Crystal record: CaPt2ZnGe (P4/nmm)

This crystal was built from CaPt2ZnSi (P4/nmm; itself a constructed crystal) by replacing Si by Ge.

r2SCAN: meta-GGA DFT (our DFT code), gave the structure
HSE06: hybrid DFT (our DFT code), relaxed for itself
PBEsol: plane-wave DFT (our DFT code), relaxed for itself
PET-OMat-S: machine-learned potential, relaxed for itself

Computing times, on virtual CPUs of a shared AMD EPYC server
Method | k-points | One run
r2SCAN (our DFT code) | 7×7×3 | 44 s on 1 CPU
PBEsol (our DFT code) | 7×7×3 | 26 s on 1 CPU
r2SCAN-L (VASP) | 7×7×3 | not given
r2SCAN+D3(BJ) (our DFT code) | 7×7×3 | 75 s on 2 CPUs
HSE06 (our DFT code) | 7×7×3 | 49 s on 6 CPUs
PET-OMat-S | n/a | under 1 s on 1 CPU
One run is the wall time to compute the 10-atom cell from scratch, at fixed geometry with those k-points, plus any analysis of its bands, orbitals and charges, which differs between methods.

HSE06 tends to make a metal's bands too wide and its moments too large, so a GGA is often nearer to measurement. The density of states is a broadened average over interpolated bands, and can be 20% or more from the value at the Fermi level itself.

Formation energy (eV/atom): r2SCAN gives −0.833, HSE06 gives −0.853, PBEsol gives −0.761, PET-OMat-S gives −0.774
Volume per atom (Å³): r2SCAN gives 18.46, HSE06 gives 18.59, PBEsol gives 18.11, PET-OMat-S gives 18.88
Bulk modulus (GPa): PBEsol gives 113, PET-OMat-S gives 102
Density of states at E_F (states/eV per atom): r2SCAN gives 0.45, HSE06 gives 0.38, PBEsol gives 0.49
Highest phonon at Γ (cm⁻¹): HSE06 gives 254, PBEsol gives 261, PET-OMat-S gives 250

It has no band gap in r2SCAN. It has none in HSE06 either.

At 0 K, r2SCAN finds almost no stiffness against one strain.

The crystal is tetragonal (P4/nmm). Its primitive cell in POSCAR format:
CaPt2ZnGe
1.0
4.1311 0 0
0 4.1311 0
0 0 10.8144
Ge Ca Zn Pt
2 2 2 4
Direct
0.5 0 0.8676
0 0.5 0.1324
0.5 0 0.2535
0 0.5 0.7465
0 0 0.5
0.5 0.5 0.5
0 0 0
0.5 0.5 0
0.5 0 0.6429
0 0.5 0.3571